Relaxed structures: Pmmn Cu3Sn(100) on P6/mmm LaZn5(0001)

2 cells of Cu3Sn(100) on 2 of LaZn5(0001), with [010] along [11-20]; the film is strained by −0.9% and −1.5% in the plane and +1.5% along its normal. The learned potential PET-MAD placed the film on the substrate, for up to three pairs of terminations. DFT then relaxed up to 6 Å on each side of the interface, with the rest of the substrate held and the rest of the film rigid, and the same atoms of each slab alone.

The interface (36 Cu, 6 La, 12 Sn and 30 Zn atoms), relaxed in r2SCAN+rVV10:
84
Lattice="5.4098 0 0 0 9.3701 0 0 0 38.4" pbc="T T F"
La 0.001 0.002 7.48
Zn 2.709 1.568 7.473
Zn 0 3.121 7.47
La 2.705 4.687 7.48
Zn 0.004 6.253 7.473
Zn 2.705 7.806 7.47
Zn 2.696 0 9.558
Zn 1.349 2.341 9.56
Zn 4.058 2.342 9.563
Zn 5.401 4.685 9.558
Zn 1.353 7.027 9.563
Zn 4.053 7.026 9.56
La 0 0.002 11.666
Zn 2.702 1.559 11.656
Zn 0.001 3.123 11.656
La 2.705 4.687 11.666
Zn 5.407 6.244 11.656
Zn 2.706 7.808 11.656
Zn 4.06 2.344 13.741
Zn 4.053 7.029 13.742
Zn 2.704 0.001 13.759
Zn 1.352 2.348 13.762
Zn 0 4.686 13.759
Zn 1.352 7.033 13.761
Zn 2.756 1.585 15.807
Zn 5.357 3.122 15.831
Zn 5.357 6.27 15.807
Zn 2.755 7.807 15.831
La 0.05 0.002 15.864
La 2.653 4.687 15.865
Zn 2.889 0.044 17.828
Zn 1.291 2.201 17.832
Zn 5.224 4.729 17.828
Zn 1.411 6.887 17.832
Zn 4.045 2.394 17.935
Zn 4.068 7.079 17.935
Cu 2.716 1.562 19.948
Cu 5.325 1.583 19.909
Sn 1.453 3.971 19.87
Cu 4.104 4.003 19.933
Cu 5.395 6.247 19.949
Cu 2.786 6.267 19.908
Sn 1.248 8.656 19.87
Cu 4.007 8.688 19.934
Cu 2.681 0.079 22.098
Cu 5.405 0.094 22.081
Cu 1.337 2.292 22.091
Sn 4.045 2.408 22.121
Cu 0.02 4.764 22.098
Cu 2.706 4.779 22.081
Cu 1.364 6.977 22.091
Sn 4.066 7.092 22.121
Cu 0.003 1.567 24.269
Cu 2.685 1.564 24.286
Sn 1.354 3.916 24.285
Cu 4.055 4.095 24.261
Cu 0.017 6.248 24.285
Cu 2.698 6.252 24.269
Sn 1.347 8.601 24.285
Cu 4.055 8.78 24.261
Sn 4.057 2.431 26.426
Sn 4.057 7.116 26.426
Cu 2.712 0.1 26.459
Cu 5.396 0.1 26.458
Cu 1.351 2.263 26.475
Cu 2.712 4.785 26.459
Cu 5.396 4.785 26.458
Cu 1.351 6.948 26.475
Cu 2.76 1.607 28.621
Cu 5.352 1.607 28.622
Sn 1.351 3.957 28.604
Cu 4.056 4.021 28.608
Cu 2.76 6.292 28.621
Cu 5.352 6.292 28.622
Sn 1.351 8.642 28.604
Cu 4.056 8.706 28.608
Cu 2.73 0.08 30.703
Cu 5.38 0.082 30.704
Cu 1.351 2.289 30.7
Cu 2.73 4.765 30.703
Cu 5.38 4.767 30.704
Cu 1.351 6.974 30.7
Sn 4.053 2.412 31.039
Sn 4.053 7.097 31.039

The slab of P6/mmm LaZn5(0001) alone (6 La and 30 Zn atoms), relaxed in r2SCAN+rVV10:
36
Lattice="5.4098 0 0 0 9.3701 0 0 0 24" pbc="T T F"
La 0.001 0.002 6.773
Zn 2.709 1.568 6.766
Zn 0 3.121 6.763
La 2.705 4.687 6.773
Zn 0.004 6.253 6.766
Zn 2.705 7.806 6.763
Zn 2.696 0 8.852
Zn 1.349 2.341 8.854
Zn 4.058 2.342 8.857
Zn 5.401 4.685 8.852
Zn 1.353 7.027 8.857
Zn 4.053 7.026 8.854
Zn 2.702 1.559 10.95
Zn 0.001 3.123 10.949
Zn 5.407 6.244 10.95
Zn 2.706 7.808 10.949
La 0 0.002 10.959
La 2.705 4.687 10.959
Zn 2.704 0 13.041
Zn 4.056 2.343 13.05
Zn 5.409 4.685 13.041
Zn 1.351 7.028 13.05
Zn 1.352 2.343 13.051
Zn 4.057 7.028 13.051
Zn 2.704 1.544 15.1
Zn 5.409 3.139 15.1
Zn 5.409 6.229 15.1
Zn 2.704 7.824 15.1
La 5.409 -0.001 15.309
La 2.704 4.685 15.309
Zn 1.351 2.341 17.28
Zn 4.056 2.341 17.281
Zn 5.408 4.684 17.254
Zn 1.351 7.026 17.281
Zn 4.056 7.026 17.28
Zn 2.703 9.369 17.254

The strained slab of Pmmn Cu3Sn(100) alone (36 Cu and 12 Sn atoms), relaxed in r2SCAN+rVV10:
48
Lattice="5.4098 0 0 0 9.3701 0 0 0 25.6" pbc="T T F"
Sn 1.351 3.959 7.094
Sn 1.351 8.644 7.094
Cu 2.705 1.596 7.4
Cu 5.406 1.596 7.4
Cu 4.056 4.071 7.397
Cu 2.705 6.281 7.4
Cu 5.406 6.281 7.4
Cu 4.056 8.756 7.397
Cu 0.058 0.075 9.509
Cu 2.643 0.075 9.509
Cu 1.351 2.343 9.488
Sn 4.055 2.427 9.513
Cu 0.058 4.76 9.509
Cu 2.643 4.76 9.509
Cu 1.351 7.028 9.488
Sn 4.055 7.112 9.513
Cu 0.011 1.575 11.678
Cu 2.69 1.576 11.678
Sn 1.35 3.913 11.722
Cu 4.055 4.101 11.678
Cu 0.011 6.26 11.678
Cu 2.69 6.261 11.678
Sn 1.35 8.599 11.722
Cu 4.055 8.787 11.678
Sn 4.056 2.433 13.849
Sn 4.056 7.118 13.849
Cu 2.712 0.102 13.881
Cu 5.396 0.103 13.88
Cu 1.351 2.265 13.897
Cu 2.712 4.787 13.881
Cu 5.396 4.788 13.88
Cu 1.351 6.95 13.897
Cu 2.759 1.609 16.044
Cu 5.351 1.61 16.044
Sn 1.35 3.959 16.026
Cu 4.055 4.024 16.03
Cu 2.759 6.294 16.044
Cu 5.351 6.295 16.044
Sn 1.35 8.645 16.026
Cu 4.055 8.709 16.03
Cu 2.73 0.083 18.126
Cu 5.38 0.084 18.127
Cu 1.351 2.292 18.122
Cu 2.73 4.768 18.126
Cu 5.38 4.769 18.127
Cu 1.351 6.977 18.122
Sn 4.053 2.415 18.462
Sn 4.053 7.1 18.462

The interface (36 Cu, 6 La, 12 Sn and 30 Zn atoms), relaxed in r2SCAN+rVV10:
84
Lattice="5.4098 0 0 0 9.3701 0 0 0 38.4" pbc="T T F"
Zn 1.353 2.348 7.249
Zn 4.057 7.034 7.249
Zn 4.053 2.34 7.25
Zn 0 4.683 7.251
Zn 1.348 7.025 7.25
Zn 2.705 9.368 7.251
La 0.001 0.001 9.341
La 2.706 4.686 9.341
Zn 2.703 1.562 9.416
Zn 0.001 3.123 9.415
Zn 5.407 6.247 9.416
Zn 2.706 7.808 9.415
Zn 2.705 0 11.461
Zn 1.353 2.344 11.463
Zn 4.059 2.341 11.463
Zn 0 4.685 11.461
Zn 1.354 7.026 11.463
Zn 4.058 7.029 11.463
La 2.705 4.688 13.54
La 0.001 0 13.553
Zn 2.705 1.555 13.562
Zn 0 3.125 13.55
Zn 0 6.251 13.553
Zn 2.705 7.817 13.564
Zn 1.33 2.325 15.628
Zn 4.08 2.325 15.628
Zn 0 4.688 15.635
Zn 1.332 7.049 15.631
Zn 4.079 7.049 15.631
Zn 2.705 0.002 15.678
La 2.705 4.686 17.37
La 0 9.368 17.544
Zn 2.706 1.667 17.747
Zn 0 3.15 17.825
Zn 0 6.246 17.827
Zn 2.705 7.702 17.764
Cu 1.323 2.349 19.843
Cu 4.088 2.349 19.843
Cu 0.001 4.724 19.861
Cu 1.306 7.009 19.88
Cu 4.105 7.009 19.88
Sn 2.706 9.368 20.024
Cu 0.001 0.189 20.395
Sn 2.706 4.694 20.376
Sn 0.001 3.071 22.165
Cu 2.706 7.595 22.205
Cu 1.409 0.761 22.35
Cu 2.707 2.931 22.325
Sn 0.001 7.746 22.255
Cu 4.003 0.761 22.35
Cu 1.304 5.445 22.391
Cu 4.107 5.445 22.391
Cu 0.001 0.06 24.47
Cu 1.351 2.248 24.468
Cu 4.062 2.248 24.468
Sn 2.706 4.585 24.541
Cu 0.001 4.725 24.491
Cu 1.356 6.933 24.48
Cu 4.057 6.933 24.48
Sn 2.706 9.259 24.523
Sn 0.003 3.094 26.649
Sn 0.003 7.779 26.649
Cu 1.342 0.763 26.68
Cu 4.068 0.763 26.681
Cu 2.707 2.926 26.697
Cu 1.342 5.449 26.68
Cu 4.068 5.448 26.681
Cu 2.707 7.611 26.697
Cu 0.001 -0.001 28.831
Cu 1.298 2.27 28.844
Cu 4.116 2.27 28.844
Sn 2.707 4.62 28.826
Cu 0.001 4.685 28.831
Cu 1.298 6.955 28.844
Cu 4.116 6.955 28.844
Sn 2.707 9.305 28.826
Cu 1.326 0.745 30.927
Cu 4.086 0.743 30.926
Cu 2.707 2.953 30.923
Cu 1.326 5.43 30.927
Cu 4.086 5.428 30.926
Cu 2.707 7.638 30.923
Sn 5.409 3.075 31.262
Sn 5.409 7.761 31.262
